Relaxed surfaces of FeRhIn6 (Pmn21)

Miller indices refer to the conventional cell with roughly a = 7.1 Å, b = 6.9 Å, c = 6.9 Å. A slab's termination, or an adsorbate's site, needn't be the most stable one. Unless it was free, the lattice is the bulk crystal's, which may come from another functional.

A (111) slab (6 Fe, 36 In and 6 Rh atoms, net moment 7.7 μB), relaxed in PBEsol with the first 16 atoms held:
48
Lattice="9.7441 0 0 4.8658 8.6253 0 0 0 25.7193" pbc="T T F"
In 12.527 5.241 11.19
In 9.514 5.262 11.201
Rh 10.983 2.959 11.512
In 1.174 0.364 12.056
In 8.456 2.481 12.212
In 3.701 2.421 12.298
Fe 4.614 6.738 12.292
Rh 7.6 6.738 12.292
In 6.047 4.461 12.607
Fe 6.113 1.894 13.07
In 9.514 8.29 13.273
In 12.527 8.307 13.289
In 10.918 3.392 14.128
In 3.578 5.414 14.226
In 8.555 5.348 14.324
In 6.047 7.269 14.529
In 7.719 7.993 7.312
In 4.531 8.009 7.356
In 6.163 3.133 7.643
Rh 6.107 5.843 7.584
In 3.62 5.027 8.032
In 8.601 5.071 8.069
Fe 4.829 0.826 8.334
In 10.964 7.084 8.275
Rh 7.409 0.798 8.401
In 2.802 2.342 9.149
In 9.492 2.34 9.066
Fe 10.987 4.57 9.112
In 6.049 6.197 10.112
In 8.578 8.093 10.238
In 13.355 8.065 10.335
In 6.04 1.523 10.545
In 7.701 2.444 15.209
In 4.604 2.459 15.211
Rh 6.122 0.197 15.584
In 10.928 6.217 16.172
Rh 2.707 3.959 16.265
Fe 9.512 3.977 16.295
In 1.197 1.595 16.589
In 8.536 8.328 16.619
In 13.386 8.287 16.679
Fe 6.105 7.587 17.029
In 4.644 5.455 17.248
In 7.638 5.478 17.25
In 6.06 1.406 18.013
In 8.567 2.594 18.362
In 3.526 2.539 18.491
In 10.949 4.221 18.662

A (111) slab (6 Fe, 36 In and 6 Rh atoms, net moment 6.4 μB), relaxed in PBEsol with the first 16 atoms held:
48
Lattice="9.7441 0 0 4.8658 8.6253 0 0 0 25.5618" pbc="T T F"
In 10.918 3.392 11.19
In 3.578 5.414 11.289
In 8.555 5.348 11.386
In 6.047 7.269 11.591
In 4.648 2.51 12.283
In 7.661 2.489 12.273
Rh 6.117 0.207 12.595
In 10.918 6.238 13.138
In 8.456 8.354 13.294
Rh 2.734 3.986 13.375
Fe 9.493 3.986 13.375
In 13.446 8.295 13.381
In 1.181 1.709 13.69
Fe 6.113 7.767 14.152
In 4.648 5.538 14.356
In 7.661 5.555 14.371
In 6.066 6.464 7.01
In 8.425 8.139 7.14
In 13.418 8.125 7.256
In 6.063 0.744 7.667
In 9.491 5.289 8.353
In 12.527 5.256 8.355
Rh 10.971 3.11 8.659
In 1.2 0.458 9.025
In 8.434 2.44 9.022
In 3.735 2.394 9.065
Fe 4.642 6.739 9.353
Rh 7.555 6.753 9.405
In 6.053 4.454 9.552
Fe 6.111 1.885 10.065
In 9.461 8.32 10.361
In 12.566 8.332 10.365
In 6.045 0.485 15.172
In 8.428 2.7 15.311
In 3.799 2.655 15.385
In 10.944 4.534 15.617
In 7.69 8.364 16.421
Rh 6.128 6.093 16.539
In 14.357 8.373 16.482
Fe 4.829 1.244 17.322
Rh 7.434 1.272 17.263
In 6.099 3.586 17.463
In 3.706 5.629 17.633
In 8.538 5.67 17.662
In 11.06 7.559 18.014
Fe 10.989 4.864 18.144
In 2.834 2.724 18.287
In 9.447 2.704 18.264

A (100) slab (4 Fe, 24 In and 4 Rh atoms, net moment 4.4 μB), relaxed in PBEsol with the first 12 atoms held:
32
Lattice="6.8857 0 0 0 6.8946 0 0 0 28.5521" pbc="T T F"
Rh 4.111 1.075 12.563
In 5.177 3.49 12.563
Fe 6.22 5.857 12.563
In 1.725 6.78 12.563
In 6.302 1.068 14.265
In 4.175 5.829 14.288
In 2.71 2.381 14.398
In 0.584 4.516 14.421
In 1.708 0.043 16.122
Fe 0.665 2.41 16.122
In 5.16 3.333 16.122
Rh 2.775 4.522 16.122
In 2.729 2.243 7.368
In 0.441 4.511 7.423
In 4.564 6.295 7.694
In 1.461 0.005 8.739
In 5.124 3.125 8.752
Rh 2.798 4.554 8.961
Fe 0.694 2.447 9.091
In 2.753 2.342 10.669
In 0.568 4.533 10.686
In 6.287 1.057 10.84
In 4.147 5.795 10.86
In 0.564 4.543 17.839
In 2.709 2.394 17.913
In 6.373 1.152 17.989
In 4.088 5.742 17.991
Rh 4.231 0.973 19.568
Fe 6.122 5.976 19.563
In 5.158 3.476 19.926
In 1.735 6.882 19.92
In 5.195 6.888 21.773

A (101) slab (6 Fe, 36 In and 6 Rh atoms, net moment 8.6 μB), relaxed in PBEsol with the first 16 atoms held:
48
Lattice="6.8857 0 0 0 9.9093 0 0 0 27.9764" pbc="T T F"
Fe 0.665 1.361 12.122
Fe 6.22 6.316 12.122
In 0.584 4.048 12.451
In 6.302 9.003 12.451
In 5.16 2.003 12.785
In 1.725 6.958 12.785
In 2.71 0.103 13.301
In 4.175 5.058 13.301
Rh 2.775 2.831 13.639
Rh 4.111 7.786 13.639
In 0.584 1.605 14.818
In 6.302 6.559 14.818
In 1.708 4.511 15.374
In 5.177 9.466 15.374
In 4.175 2.422 15.854
In 2.71 7.377 15.854
Fe 6.123 1.807 7.406
In 6.306 4.459 7.365
Fe 0.763 6.762 7.406
In 0.58 9.414 7.365
In 1.788 2.434 7.646
In 5.098 7.388 7.646
In 4.062 0.308 8.054
In 2.824 5.263 8.054
Rh 4.228 3.022 8.613
Rh 2.658 7.977 8.613
In 6.293 1.787 9.951
In 0.593 6.742 9.951
In 5.138 4.756 10.362
In 1.748 9.71 10.362
In 2.735 2.637 10.844
In 4.151 7.591 10.844
Fe 6.202 1.223 17.058
Fe 0.684 6.177 17.058
In 6.311 3.901 17.386
In 0.574 8.856 17.386
In 1.714 1.832 17.862
In 5.172 6.787 17.862
In 2.713 4.846 18.251
In 4.172 9.8 18.251
Rh 4.158 2.647 18.594
Rh 2.728 7.602 18.594
In 6.362 1.344 19.815
In 0.523 6.298 19.815
In 5.475 4.171 20.479
In 1.41 9.126 20.479
In 3.155 1.571 20.854
In 3.73 6.526 20.854

A (110) slab (6 Fe, 36 In and 6 Rh atoms, net moment 7.9 μB), relaxed in PBEsol with the first 16 atoms held:
48
Lattice="6.8946 0 0 0 9.9032 0 0 0 28.0359" pbc="T T F"
In 2.381 4.47 12.119
In 1.068 9.302 12.21
In 3.333 1.527 12.681
In 6.78 6.474 12.686
In 5.829 3.531 13.248
In 4.516 8.602 13.158
Rh 1.075 4.815 14.401
Fe 2.41 9.768 14.399
In 2.381 7.107 14.67
In 1.068 2.069 14.793
In 0.043 9.043 15.149
In 3.49 4.073 15.167
In 4.516 1.145 15.523
In 5.829 6.009 15.646
Fe 5.857 3.348 15.917
Rh 4.522 8.302 15.915
In 1.847 8.494 7.124
In 1.405 3.706 7.184
In 6.656 1.28 7.608
In 3.637 6.227 7.595
In 4.605 3.347 8.183
In 5.79 8.172 8.213
Fe 2.48 4.636 9.406
Rh 1.032 9.573 9.463
In 2.405 1.928 9.728
In 1.096 6.815 9.867
In 0.046 3.893 10.1
In 3.515 8.849 10.069
In 4.553 5.931 10.594
In 5.811 0.902 10.687
Rh 4.511 3.199 10.995
Fe 5.877 8.159 10.979
In 2.369 9.637 17.134
In 1.092 4.56 17.225
In 6.842 1.785 17.709
In 3.29 6.76 17.726
In 4.529 3.883 18.015
In 5.852 8.671 18.109
Rh 0.971 0.063 19.429
Fe 2.522 5.007 19.431
In 2.365 2.344 19.923
In 1.165 7.239 20.061
In 3.431 9.413 20.348
In 0.171 4.417 20.433
Rh 4.531 3.807 20.56
In 4.59 6.465 20.622
Fe 5.965 8.778 20.633
In 5.835 1.513 20.78
